Relaxed structures from a DFT study of interstitial H in amorphous In-Ga oxide (In:Ga = 1:2)

They can include metastable forms and reference structures, such as a clean host or a free molecule. Learned potentials proposed many of the starting structures, and made any amorphous part.

A periodic cell (Ga48HIn24O108, charge -1), relaxed in HSE06:
181
Lattice="13.0655 0 0 0 13.0655 0 0 0 13.0655" pbc="T T T"
O 11.909 0.251 0.012
O 4.261 7.649 0.142
O 7.331 8.846 0.242
Ga 1.842 10.048 0.43
O 7.465 4.11 0.493
Ga 7.537 2.285 0.591
O 12.229 8.122 0.563
O 3.798 2.647 0.733
O 9.333 2.017 0.928
O 1.221 0.766 0.972
O 11.694 5.324 1.064
O 2.826 5.694 1.184
Ga 0.584 5.207 1.266
In 3.335 0.532 1.402
O 6.527 6.532 1.43
O 11.315 11.01 1.351
O 7.886 12.188 1.372
O 1.862 8.555 1.512
Ga 12.781 12.301 1.457
O 11.771 2.485 1.786
Ga 3.176 3.987 1.804
Ga 3.289 7.412 1.828
O 1.3 11.266 1.808
O 1.358 3.698 1.955
Ga 7.525 5.141 2.015
Ga 9.516 11.324 2.034
O 6.571 1.765 2.15
Ga 7.246 8.493 2.079
O 5.633 9.5 2.052
Ga 12.825 8.057 2.329
O 4.947 12.42 2.332
Ga 10.369 1.526 2.421
O 8.908 9.69 2.505
Ga 6.712 12.999 2.599
In 0.562 1.999 2.749
Ga 10.912 5.702 2.748
O 0.571 6.44 2.667
O 9.192 5.176 2.774
O 10.057 12.827 2.936
O 11.075 7.534 2.982
O 12.735 0.063 3.094
Ga 4.81 10.698 3.124
O 2.62 1.079 3.303
O 4.178 7.05 3.306
O 4.127 3.683 3.389
Ga 5.836 2.885 3.481
O 7.928 7.581 3.511
Ga 1.544 10.502 3.472
O 6.886 4.344 3.572
O 0.102 9.345 3.574
Ga 9.602 8.412 3.855
O 11.832 4.734 3.998
O 3.244 10.22 3.964
O 10.103 2.078 4.184
O 7.597 12.74 4.157
O 12.793 2.091 4.735
In 8.29 5.622 4.715
In 0.519 5.806 4.663
O 5.478 1.682 4.845
O 1.614 4.091 4.839
O 5.535 11.042 4.769
Ga 13.057 0.18 4.916
In 9.568 0.241 4.956
O 10.253 9.728 5.029
O 0.888 11.421 5.006
Ga 11.189 3.364 5.064
Ga 3.389 4.051 5.09
Ga 3.899 7.048 5.052
In 3.44 0.837 5.16
In 12.154 10.284 5.171
O 9.677 7.059 5.312
O 2.072 7.16 5.336
Ga 7.151 11.521 5.511
O 9.566 4.247 5.754
O 4.312 5.383 5.921
O 7.532 9.667 5.864
O 11.631 12.469 5.876
O 6.802 6.344 5.976
O 4.865 8.288 6.004
O 1.427 0.641 6.052
In 4.251 10.248 6.199
O 3.266 2.644 6.33
O 12.529 6.48 6.295
O 8.95 11.883 6.276
Ga 6.495 1.641 6.406
Ga 6.669 8.125 6.353
O 8.394 1.569 6.526
In 0.952 2.753 6.505
O 3.738 12.382 6.602
O 6.818 3.59 6.73
O 12.027 3.509 6.78
Ga 10.69 6.739 6.76
O 12.963 9.404 6.842
O 6.576 12.732 6.867
Ga 8.664 3.376 7.046
In 9.253 9.871 6.996
Ga 5.827 5.135 7.053
In 1.444 8 7.081
In 1.729 11.798 7.077
O 2.543 9.846 7.386
H 8.749 5.94 7.473
O 1.432 4.699 7.58
O 10.392 8.271 7.795
Ga 11.632 12.382 7.824
O 5.408 1.513 7.893
Ga 12.827 5.399 7.946
Ga 5.081 12.596 8.047
In 8.484 13.028 8.042
O 7.296 8.242 8.122
O 5.197 10.662 8.082
Ga 3.917 2.504 8.155
O 11.011 5.641 8.217
O 10.825 10.751 8.204
O 10.546 0.686 8.282
Ga 11.904 9.187 8.307
O 3.069 7.284 8.378
O 0.26 12.071 8.423
O 0.37 1.979 8.493
In 11.502 2.615 8.645
O 4.201 4.285 8.568
O 9.508 3.283 8.699
Ga 2.725 5.473 8.659
O 6.395 5.653 8.734
Ga 8.031 6.605 8.707
O 0.262 7.156 8.658
O 3.002 1.081 8.79
O 8.245 11.091 8.817
In 6.602 9.803 9.43
O 7.747 1.123 9.625
In 3.209 9.074 9.57
Ga 1.537 1.392 9.747
O 12.417 4.327 9.758
O 12.71 9.391 9.926
O 5.31 12.744 9.91
Ga 10.857 5.579 10.08
O 9.124 6.321 10.14
O 2.487 10.963 10.129
Ga 8.814 2.489 10.229
O 2.007 5.312 10.319
In 9.691 10.685 10.34
In 5.701 4.604 10.399
Ga 0.307 7.709 10.422
In 0.397 11.318 10.47
Ga 6.171 1.166 10.582
O 8.208 9.183 10.619
O 11.385 11.933 10.586
O 5.001 2.574 10.738
O 4.95 9.375 10.668
O 7.597 3.65 10.881
O 0.879 0.243 11
O 2.066 2.679 11.079
Ga 0.724 4.139 11.107
O 11.886 6.836 11.097
O 1.962 8.056 11.129
O 10.27 1.846 11.193
In 4.046 11.771 11.303
O 6.658 6.32 11.494
Ga 10.629 0.09 11.719
O 10.399 4.669 11.768
O 9.058 12.178 11.812
In 8.413 5.329 11.914
Ga 3.653 2.294 11.974
O 4.429 5.098 12.045
O 10.306 9.527 12.042
O 12.822 2.862 12.141
In 2.701 6.304 12.063
Ga 8.742 8.489 12.211
O 6.032 11.36 12.173
O 3.699 0.468 12.394
O 6.926 1.076 12.368
Ga 0.397 1.201 12.477
O 0.815 5.421 12.534
O 0.331 10.5 12.494
Ga 7.45 12.339 12.65
Ga 11.269 6.645 12.839
Ga 5.577 6.314 12.949
In 5.348 9.517 12.903
In 10.962 3.107 12.995
O 9.443 6.946 12.959
O 3.485 10.6 13.005
Ga 11.752 9.823 13.052

A periodic cell (Ga48HIn24O108, charge +1), relaxed in r2SCAN:
181
Lattice="13.0655 0 0 0 13.0655 0 0 0 13.0655" pbc="T T T"
O 4.281 7.668 0.119
O 7.369 8.94 0.271
Ga 1.863 10.044 0.441
O 7.439 4.097 0.487
O 12.237 8.087 0.523
Ga 7.537 2.26 0.575
O 3.809 2.606 0.693
O 1.224 0.72 0.91
O 9.339 2 0.897
O 11.693 5.268 1.031
O 2.854 5.664 1.108
Ga 0.603 5.182 1.196
O 6.618 6.576 1.348
O 11.319 10.979 1.326
In 3.343 0.425 1.356
O 7.893 12.151 1.382
Ga 12.802 12.262 1.416
O 1.875 8.52 1.487
O 11.777 2.487 1.803
Ga 3.2 3.955 1.767
Ga 3.308 7.376 1.805
O 1.35 11.266 1.823
O 1.372 3.687 1.916
Ga 7.525 5.142 1.997
Ga 9.533 11.301 2.027
Ga 7.278 8.523 2.093
O 5.624 9.461 2.067
O 6.617 1.758 2.164
Ga 12.847 8.044 2.296
O 4.982 12.4 2.341
Ga 10.367 1.499 2.395
O 8.934 9.661 2.518
O 0.578 6.405 2.604
Ga 6.746 12.988 2.626
In 0.611 1.944 2.674
Ga 10.901 5.675 2.701
O 9.174 5.177 2.796
O 10.069 12.811 2.931
O 11.095 7.505 2.981
O 12.744 0.028 3.061
Ga 4.837 10.686 3.137
O 2.622 1.042 3.239
O 4.209 6.938 3.264
O 4.139 3.643 3.36
Ga 5.863 2.887 3.47
O 7.92 7.596 3.545
Ga 1.566 10.495 3.488
O 6.839 4.41 3.576
O 0.122 9.326 3.554
Ga 9.637 8.381 3.866
O 3.27 10.195 3.985
O 11.745 4.793 4.089
O 10.05 2.093 4.163
O 7.622 12.71 4.189
In 0.611 5.767 4.582
O 12.83 2.081 4.665
In 8.166 5.742 4.692
O 5.519 1.694 4.847
O 1.674 4.046 4.803
O 5.6 10.976 4.77
Ga 0.027 0.148 4.88
In 9.59 0.211 4.964
Ga 11.296 3.213 4.956
Ga 3.946 7.021 5.019
O 10.249 9.725 5.019
O 0.909 11.407 5.026
In 3.46 0.858 5.094
Ga 3.46 4.052 5.081
In 12.169 10.276 5.152
O 2.109 7.145 5.273
O 9.676 7.087 5.403
Ga 7.177 11.481 5.557
O 9.581 4.418 5.85
O 11.627 12.479 5.831
O 4.41 5.377 5.91
O 1.437 0.674 6.02
O 4.852 8.269 5.998
O 7.511 9.617 6.043
O 12.572 6.288 6.235
O 6.943 6.374 6.24
In 4.222 10.239 6.155
O 3.289 2.641 6.317
Ga 10.752 5.911 6.251
O 8.97 11.848 6.312
Ga 6.53 1.641 6.412
O 8.44 1.586 6.521
In 0.963 2.785 6.489
O 3.774 12.397 6.517
Ga 6.586 8.131 6.606
O 11.944 3.438 6.727
O 6.854 3.601 6.794
O 12.868 9.233 6.777
O 6.607 12.72 6.89
In 1.475 7.996 7.016
In 9.323 9.814 6.963
Ga 8.689 3.375 7.078
In 1.8 11.897 7.13
Ga 5.87 5.148 7.177
O 2.499 9.858 7.358
O 1.419 4.718 7.57
Ga 11.635 12.344 7.778
O 5.43 1.506 7.897
Ga 12.834 5.483 8.009
Ga 5.057 12.616 8.012
Ga 3.913 2.455 8.122
O 10.928 5.808 8.131
O 5.09 10.692 8.09
O 10.88 10.687 8.135
In 8.5 13.005 8.066
H 10.229 7.353 8.248
O 10.557 0.649 8.273
O 3.071 7.266 8.32
O 10.225 8.338 8.268
Ga 11.952 9.069 8.332
O 6.882 8.315 8.41
O 0.257 12.076 8.404
O 0.412 2.014 8.476
O 4.228 4.247 8.53
In 11.513 2.548 8.639
Ga 2.758 5.456 8.614
O 0.215 7.241 8.641
O 3.009 0.976 8.719
O 9.546 3.324 8.728
O 6.401 5.684 8.877
O 8.271 11.076 8.92
In 3.206 9.092 9.478
O 7.761 1.131 9.617
In 6.513 10.092 9.579
Ga 1.564 1.357 9.711
O 12.4 4.381 9.667
Ga 7.507 7.11 9.668
O 5.375 12.666 9.883
Ga 10.786 5.526 10.019
O 12.674 9.388 9.982
O 9.052 6.192 10.077
O 2.461 10.981 10.055
Ga 8.831 2.487 10.237
In 5.675 4.449 10.349
O 2.034 5.31 10.279
In 9.761 10.553 10.297
Ga 0.298 7.709 10.459
In 0.393 11.307 10.458
Ga 6.197 1.095 10.595
O 8.128 8.881 10.582
O 11.391 11.89 10.556
O 4.977 2.476 10.697
O 4.857 9.446 10.715
O 7.574 3.592 10.94
O 0.882 0.234 10.967
O 2.102 2.679 10.996
Ga 0.74 4.141 11.047
O 11.84 6.812 11.033
O 1.974 8.066 11.102
O 10.301 1.813 11.156
In 4.032 11.714 11.25
O 6.802 6.531 11.434
Ga 10.62 0.042 11.687
O 10.419 4.616 11.718
O 9.084 12.086 11.799
In 8.438 5.255 11.949
Ga 3.634 2.226 11.953
O 4.557 5.172 11.974
In 2.738 6.312 12.024
O 10.294 9.458 12.012
O 6.133 11.289 12.034
O 12.847 2.866 12.084
O 3.718 0.409 12.347
Ga 8.738 8.437 12.269
O 6.932 1.023 12.376
Ga 0.376 1.183 12.434
O 0.8 5.444 12.465
O 0.338 10.526 12.522
Ga 7.493 12.291 12.652
Ga 11.288 6.599 12.794
Ga 5.643 6.409 12.875
In 5.346 9.555 12.947
In 10.989 3.072 12.982
O 9.454 6.884 12.982
Ga 11.755 9.796 13.022
O 11.89 0.254 13.058
O 3.503 10.668 13.059

A periodic cell (Ga48HIn24O108, charge +1), relaxed in HSE06:
181
Lattice="13.0655 0 0 0 13.0655 0 0 0 13.0655" pbc="T T T"
O 4.293 7.686 0.121
O 7.366 8.933 0.272
Ga 1.849 10.037 0.43
O 7.469 4.091 0.48
O 12.227 8.103 0.535
Ga 7.543 2.258 0.587
O 3.795 2.613 0.691
O 1.241 0.735 0.902
O 9.339 1.998 0.916
O 11.683 5.291 1.028
O 2.897 5.664 1.103
Ga 0.568 5.163 1.212
O 6.613 6.567 1.343
O 11.3 10.988 1.312
In 3.356 0.458 1.369
O 7.893 12.166 1.393
Ga 12.785 12.258 1.412
O 1.872 8.518 1.483
O 11.778 2.474 1.775
Ga 3.199 3.961 1.772
Ga 3.313 7.38 1.794
O 1.315 11.251 1.807
O 1.375 3.697 1.941
Ga 7.527 5.144 1.984
Ga 9.528 11.312 2.032
Ga 7.286 8.549 2.099
O 5.645 9.496 2.075
O 6.611 1.766 2.169
Ga 12.861 8.04 2.295
Ga 10.374 1.501 2.4
O 4.981 12.414 2.356
O 8.936 9.674 2.528
In 0.612 1.939 2.648
O 0.582 6.4 2.609
Ga 6.744 12.997 2.632
Ga 10.897 5.684 2.702
O 9.168 5.203 2.793
O 10.069 12.816 2.94
O 12.748 0.035 3.046
O 11.101 7.509 2.979
O 2.63 1.045 3.244
Ga 4.839 10.701 3.151
O 4.183 6.988 3.28
O 4.14 3.658 3.366
Ga 5.862 2.898 3.476
O 7.927 7.61 3.54
Ga 1.563 10.5 3.474
O 6.852 4.41 3.564
O 0.132 9.32 3.554
Ga 9.645 8.383 3.862
O 3.264 10.233 3.981
O 11.76 4.779 4.055
O 10.072 2.086 4.168
O 7.617 12.713 4.194
O 12.856 2.085 4.638
In 0.606 5.777 4.59
In 8.17 5.755 4.678
O 1.676 4.076 4.833
O 5.601 10.969 4.787
Ga 0.02 0.154 4.865
O 5.516 1.712 4.854
Ga 11.325 3.21 4.931
In 9.581 0.215 4.961
Ga 3.939 7.031 5.033
O 10.272 9.717 5.021
O 0.893 11.408 5.011
In 3.455 0.864 5.099
Ga 3.459 4.061 5.086
In 12.187 10.253 5.154
O 2.106 7.135 5.318
O 9.68 7.081 5.389
Ga 7.171 11.495 5.57
O 11.629 12.489 5.821
O 9.569 4.433 5.855
O 4.419 5.381 5.91
O 1.43 0.67 6.008
O 4.853 8.278 6.009
O 7.519 9.631 6.065
O 12.549 6.251 6.23
O 6.948 6.382 6.224
In 4.233 10.248 6.176
O 3.281 2.642 6.308
Ga 10.731 5.911 6.271
O 8.969 11.861 6.312
Ga 6.53 1.649 6.416
O 8.439 1.591 6.518
In 0.964 2.785 6.482
O 3.765 12.41 6.521
Ga 6.593 8.136 6.597
O 11.944 3.411 6.703
O 6.858 3.605 6.805
O 12.885 9.218 6.776
In 9.342 9.83 6.942
O 6.615 12.742 6.894
In 1.505 8.016 7.048
Ga 8.693 3.375 7.071
In 1.785 11.885 7.089
Ga 5.887 5.158 7.167
O 2.514 9.874 7.36
O 1.413 4.706 7.589
Ga 11.641 12.347 7.759
O 5.42 1.515 7.889
Ga 12.834 5.484 8.007
Ga 5.061 12.632 8.016
Ga 3.904 2.463 8.109
O 10.931 5.809 8.143
O 5.13 10.721 8.067
O 10.885 10.694 8.108
In 8.507 13.012 8.067
H 10.247 7.365 8.245
O 10.241 8.346 8.238
O 10.564 0.643 8.277
Ga 11.953 9.096 8.321
O 3.065 7.271 8.369
O 6.889 8.293 8.403
O 0.262 12.054 8.385
O 0.403 2.009 8.46
O 4.209 4.243 8.543
In 11.514 2.548 8.603
Ga 2.742 5.452 8.635
O 0.238 7.221 8.637
O 3.003 1.005 8.726
O 9.552 3.3 8.72
O 6.388 5.678 8.879
O 8.27 11.096 8.934
In 6.518 10.066 9.532
O 7.755 1.132 9.613
In 3.191 9.059 9.56
Ga 1.55 1.358 9.702
O 12.394 4.367 9.662
Ga 7.508 7.093 9.664
O 5.351 12.684 9.893
Ga 10.788 5.51 10.029
O 12.701 9.373 9.958
O 9.058 6.191 10.07
O 2.459 10.942 10.106
Ga 8.828 2.485 10.236
In 5.662 4.432 10.333
O 2.033 5.277 10.299
In 9.726 10.555 10.321
Ga 0.293 7.691 10.448
In 0.389 11.297 10.449
Ga 6.197 1.097 10.6
O 8.13 8.897 10.571
O 11.376 11.854 10.563
O 4.98 2.475 10.727
O 4.881 9.465 10.703
O 0.865 0.224 10.945
O 7.565 3.604 10.908
O 2.079 2.648 11.022
Ga 0.724 4.123 11.056
O 11.856 6.782 11.05
O 1.964 8.017 11.12
O 10.263 1.779 11.182
In 4.038 11.711 11.264
O 6.84 6.568 11.444
Ga 10.621 0.017 11.69
O 10.388 4.565 11.695
O 9.081 12.07 11.825
O 4.582 5.215 11.938
In 8.435 5.246 11.931
Ga 3.623 2.205 11.956
In 2.735 6.273 12.038
O 10.287 9.438 12.008
O 12.824 2.84 12.068
O 6.104 11.316 12.087
Ga 8.718 8.421 12.254
O 3.715 0.398 12.369
O 6.949 1.031 12.376
Ga 0.389 1.172 12.423
O 0.82 5.4 12.491
O 0.327 10.501 12.503
Ga 7.488 12.299 12.665
Ga 11.284 6.631 12.808
Ga 5.655 6.439 12.86
O 11.908 0.231 13.044
In 10.97 3.035 12.957
O 9.453 6.874 12.955
In 5.348 9.57 12.964
Ga 11.74 9.802 13.016
O 3.491 10.64 13.044

A periodic cell (Ga48HIn24O108, charge +1), relaxed in r2SCAN:
181
Lattice="13.0655 0 0 0 13.0655 0 0 0 13.0655" pbc="T T T"
O 11.898 0.286 0.03
Ga 11.843 9.838 0.047
O 4.282 7.658 0.09
O 7.393 8.935 0.188
O 7.458 4.111 0.482
O 12.288 8.095 0.521
Ga 1.901 10.052 0.457
Ga 7.549 2.27 0.595
O 3.822 2.572 0.7
O 9.352 2.014 0.905
O 1.201 0.739 0.958
O 11.699 5.253 1.013
O 2.885 5.649 1.091
Ga 0.608 5.165 1.201
O 6.648 6.577 1.26
In 3.306 0.411 1.405
O 11.416 11.008 1.424
O 7.891 12.137 1.405
O 1.899 8.518 1.485
Ga 12.862 12.332 1.462
O 11.778 2.511 1.806
Ga 3.21 3.934 1.75
Ga 3.326 7.358 1.793
O 1.425 11.299 1.838
O 1.386 3.657 1.866
Ga 7.533 5.166 2.002
Ga 7.285 8.49 2.028
O 5.66 9.462 2.009
Ga 9.576 11.314 2.038
O 6.631 1.761 2.179
Ga 12.909 8.022 2.29
Ga 10.376 1.536 2.429
O 8.981 9.631 2.395
O 4.976 12.391 2.368
O 0.624 6.385 2.605
Ga 6.745 12.99 2.643
Ga 10.932 5.654 2.709
In 0.565 2.024 2.78
O 9.206 5.14 2.764
O 11.138 7.489 2.94
O 10.058 12.833 2.942
O 12.747 0.073 3.107
Ga 4.87 10.655 3.118
O 2.596 1.08 3.267
O 4.145 3.652 3.347
O 4.25 6.988 3.256
Ga 5.869 2.897 3.479
O 7.957 7.55 3.453
O 0.172 9.306 3.55
Ga 1.605 10.485 3.488
O 6.844 4.429 3.573
Ga 9.657 8.373 3.763
O 11.838 4.718 3.995
O 3.305 10.149 3.972
O 10.07 2.093 4.195
O 7.61 12.695 4.21
In 0.549 5.764 4.612
In 8.295 5.66 4.707
O 5.496 1.666 4.822
O 12.752 2.091 4.767
O 1.637 4.034 4.764
O 5.636 10.882 4.757
Ga 13.059 0.171 4.925
O 10.263 9.77 4.885
In 9.58 0.224 4.977
Ga 3.936 7.013 5.007
O 0.932 11.412 4.997
In 3.433 0.823 5.103
Ga 11.173 3.367 5.081
Ga 3.414 4.026 5.05
In 12.192 10.287 5.104
O 2.106 7.115 5.266
O 9.691 7.111 5.298
Ga 7.166 11.462 5.575
O 9.557 4.292 5.788
O 4.404 5.341 5.867
O 11.628 12.43 5.871
O 4.885 8.207 6.026
O 1.423 0.64 6.054
O 7.513 9.612 6.139
In 4.215 10.178 6.123
O 3.256 2.62 6.295
O 7.031 6.352 6.252
O 12.569 6.483 6.258
O 8.96 11.843 6.327
Ga 6.496 1.591 6.391
O 8.401 1.524 6.526
In 0.941 2.746 6.491
O 3.748 12.338 6.489
Ga 6.617 8.099 6.644
O 6.828 3.538 6.722
Ga 10.747 6.77 6.699
O 12.019 3.54 6.816
O 12.908 9.38 6.81
In 9.409 9.84 6.856
O 6.574 12.677 6.901
Ga 8.676 3.327 7.034
Ga 5.882 5.093 7.023
In 1.386 7.93 7.009
In 1.758 11.802 7.096
O 2.5 9.787 7.33
O 1.404 4.71 7.514
O 10.376 8.245 7.802
Ga 11.637 12.361 7.826
O 5.38 1.469 7.866
Ga 12.756 5.326 7.905
Ga 4.999 12.59 7.993
Ga 3.85 2.4 8.101
O 10.908 5.637 8.14
O 5.051 10.652 8.065
In 8.475 13.011 8.084
O 10.538 0.667 8.264
O 3.039 7.226 8.303
Ga 11.928 9.12 8.325
O 10.813 10.728 8.25
O 0.263 12.065 8.424
O 0.38 1.983 8.503
O 6.872 8.254 8.498
O 4.109 4.157 8.584
Ga 2.701 5.428 8.613
O 0.158 7.183 8.629
O 2.982 0.914 8.722
In 11.485 2.573 8.693
O 9.486 3.291 8.704
O 6.292 5.506 8.783
O 8.216 11.15 9.053
In 3.214 9.058 9.431
Ga 7.323 6.82 9.537
In 6.479 10.134 9.531
O 7.723 1.144 9.636
Ga 1.541 1.321 9.72
O 12.394 4.358 9.703
O 5.35 12.611 9.866
Ga 10.78 5.589 9.998
O 9.028 6.341 10.045
O 12.634 9.395 9.986
O 2.464 10.94 10.038
H 9.017 8.191 10.088
Ga 8.776 2.525 10.239
In 5.557 4.32 10.312
O 2.009 5.288 10.289
In 9.834 10.738 10.341
Ga 0.289 7.7 10.408
In 0.409 11.305 10.472
Ga 6.183 1.015 10.624
O 8.518 8.902 10.556
O 11.447 12.038 10.571
O 4.947 2.371 10.727
O 4.89 9.407 10.68
O 7.536 3.684 10.896
O 0.935 0.211 11.028
O 2.082 2.647 11.019
O 11.809 6.858 11.027
Ga 0.718 4.131 11.052
O 1.965 8.057 11.063
O 10.272 1.886 11.155
In 4.001 11.699 11.242
O 6.767 6.568 11.357
Ga 10.638 0.146 11.736
O 10.371 4.659 11.678
O 9.116 12.172 11.846
O 4.539 5.157 11.933
In 8.413 5.323 11.947
Ga 3.597 2.159 11.978
In 2.713 6.312 12.009
O 6.192 11.265 11.981
O 12.826 2.873 12.101
O 10.357 9.642 12.125
O 3.703 0.353 12.394
O 6.929 1.02 12.4
Ga 8.908 8.534 12.391
Ga 0.384 1.203 12.462
O 0.775 5.463 12.471
O 0.396 10.539 12.531
Ga 7.503 12.294 12.68
Ga 5.624 6.392 12.815
Ga 11.348 6.604 12.8
In 5.363 9.537 12.896
In 10.975 3.14 12.999
O 9.512 6.915 12.988
O 3.54 10.635 13.036

A periodic cell (Ga48HIn24O108, charge +1), relaxed in HSE06:
181
Lattice="13.0655 0 0 0 13.0655 0 0 0 13.0655" pbc="T T T"
O 11.908 0.266 0.019
Ga 11.826 9.843 0.041
O 4.299 7.675 0.091
O 7.394 8.938 0.187
Ga 1.887 10.043 0.445
O 7.483 4.11 0.475
O 12.278 8.106 0.529
Ga 7.554 2.271 0.606
O 3.799 2.579 0.698
O 9.35 2.02 0.932
O 1.207 0.741 0.952
O 11.69 5.267 1.012
O 2.929 5.649 1.086
Ga 0.576 5.145 1.216
O 6.651 6.577 1.254
In 3.317 0.444 1.412
O 11.397 11.017 1.408
O 7.894 12.156 1.417
O 1.897 8.511 1.477
Ga 12.85 12.328 1.458
O 11.778 2.5 1.788
Ga 3.208 3.942 1.759
Ga 3.334 7.361 1.782
O 1.389 11.279 1.822
O 1.388 3.671 1.904
Ga 7.537 5.17 1.99
Ga 7.294 8.511 2.032
O 5.679 9.49 2.017
Ga 9.57 11.324 2.042
O 6.624 1.769 2.183
Ga 12.925 8.021 2.286
Ga 10.383 1.536 2.438
O 8.979 9.645 2.406
O 4.977 12.403 2.381
O 0.621 6.38 2.607
Ga 10.931 5.665 2.71
Ga 6.743 12.999 2.65
In 0.564 2.009 2.753
O 9.204 5.167 2.762
O 11.145 7.495 2.933
O 10.056 12.835 2.955
O 12.75 0.072 3.098
Ga 4.875 10.668 3.131
O 2.603 1.076 3.269
O 4.227 7.028 3.268
O 4.146 3.663 3.355
Ga 5.87 2.908 3.485
O 7.967 7.564 3.45
O 0.183 9.301 3.549
Ga 1.603 10.493 3.477
O 6.858 4.429 3.561
Ga 9.667 8.373 3.755
O 11.838 4.728 3.99
O 3.302 10.186 3.97
O 10.091 2.079 4.205
O 7.602 12.696 4.219
In 0.551 5.775 4.615
O 12.776 2.098 4.739
In 8.306 5.668 4.697
O 5.495 1.685 4.831
O 1.643 4.067 4.799
O 5.636 10.874 4.774
Ga 13.049 0.18 4.917
O 10.29 9.764 4.876
In 9.563 0.223 4.978
Ga 3.934 7.022 5.017
O 0.921 11.414 4.987
In 3.426 0.833 5.107
Ga 11.177 3.372 5.067
Ga 3.418 4.036 5.059
In 12.212 10.274 5.101
O 2.109 7.112 5.3
O 9.706 7.103 5.29
Ga 7.156 11.472 5.591
O 9.549 4.286 5.775
O 4.418 5.346 5.868
O 11.631 12.43 5.867
O 1.415 0.639 6.043
O 4.884 8.22 6.031
In 4.211 10.188 6.133
O 7.038 6.363 6.234
O 7.521 9.623 6.164
O 3.248 2.622 6.288
O 12.573 6.467 6.259
O 8.958 11.847 6.332
Ga 6.496 1.599 6.396
O 8.399 1.524 6.527
In 0.936 2.75 6.477
O 3.737 12.354 6.489
Ga 6.618 8.104 6.633
O 6.838 3.544 6.734
Ga 10.762 6.765 6.694
O 12.013 3.518 6.791
O 12.913 9.365 6.803
In 9.431 9.84 6.818
O 6.58 12.696 6.91
Ga 8.683 3.323 7.027
Ga 5.905 5.106 7.013
In 1.408 7.946 7.029
In 1.747 11.803 7.069
O 2.505 9.804 7.337
O 1.401 4.69 7.542
O 10.393 8.254 7.771
Ga 11.633 12.354 7.816
O 5.367 1.48 7.857
Ga 12.772 5.342 7.917
O 5.069 10.684 8.038
Ga 4.997 12.609 7.995
Ga 3.839 2.409 8.091
O 10.926 5.637 8.143
In 8.476 13.012 8.089
O 10.794 10.727 8.242
O 10.54 0.657 8.273
O 3.032 7.233 8.342
Ga 11.922 9.145 8.312
O 0.258 12.031 8.406
O 0.37 1.97 8.481
O 6.867 8.237 8.489
In 11.489 2.573 8.649
O 4.091 4.153 8.605
Ga 2.689 5.427 8.635
O 0.189 7.159 8.627
O 2.975 0.937 8.727
O 9.498 3.27 8.697
O 6.281 5.51 8.78
O 8.191 11.178 9.097
Ga 7.329 6.811 9.536
In 3.197 9.039 9.494
In 6.469 10.113 9.469
O 7.717 1.149 9.63
Ga 1.527 1.326 9.711
O 12.39 4.337 9.702
O 5.327 12.631 9.874
Ga 10.785 5.564 10.002
O 9.037 6.328 10.027
O 12.656 9.377 9.96
H 9.042 8.156 10.086
O 2.464 10.913 10.086
Ga 8.777 2.521 10.236
In 5.552 4.311 10.3
O 2.002 5.267 10.308
Ga 0.288 7.683 10.399
In 9.808 10.732 10.351
O 8.544 8.877 10.53
In 0.405 11.296 10.465
Ga 6.184 1.019 10.628
O 11.433 12.002 10.579
O 4.912 9.429 10.665
O 4.954 2.377 10.758
O 7.532 3.694 10.866
O 0.909 0.207 11.003
O 2.062 2.626 11.035
O 11.829 6.823 11.038
Ga 0.704 4.117 11.063
O 1.96 8.017 11.075
O 10.233 1.854 11.191
In 4.01 11.701 11.258
O 6.804 6.593 11.362
Ga 10.633 0.119 11.74
O 10.351 4.617 11.663
O 4.563 5.2 11.898
In 8.415 5.311 11.928
O 9.112 12.149 11.871
Ga 3.587 2.147 11.978
In 2.713 6.28 12.021
O 6.147 11.305 12.046
O 12.811 2.853 12.101
O 10.347 9.623 12.118
O 3.687 0.349 12.41
O 6.947 1.031 12.399
Ga 8.892 8.519 12.372
Ga 0.388 1.189 12.453
O 0.797 5.424 12.496
O 0.383 10.513 12.512
Ga 7.498 12.304 12.693
Ga 5.64 6.421 12.8
Ga 11.346 6.625 12.809
In 5.364 9.556 12.913
In 10.959 3.107 12.981
O 9.511 6.906 12.958
O 3.525 10.611 13.023
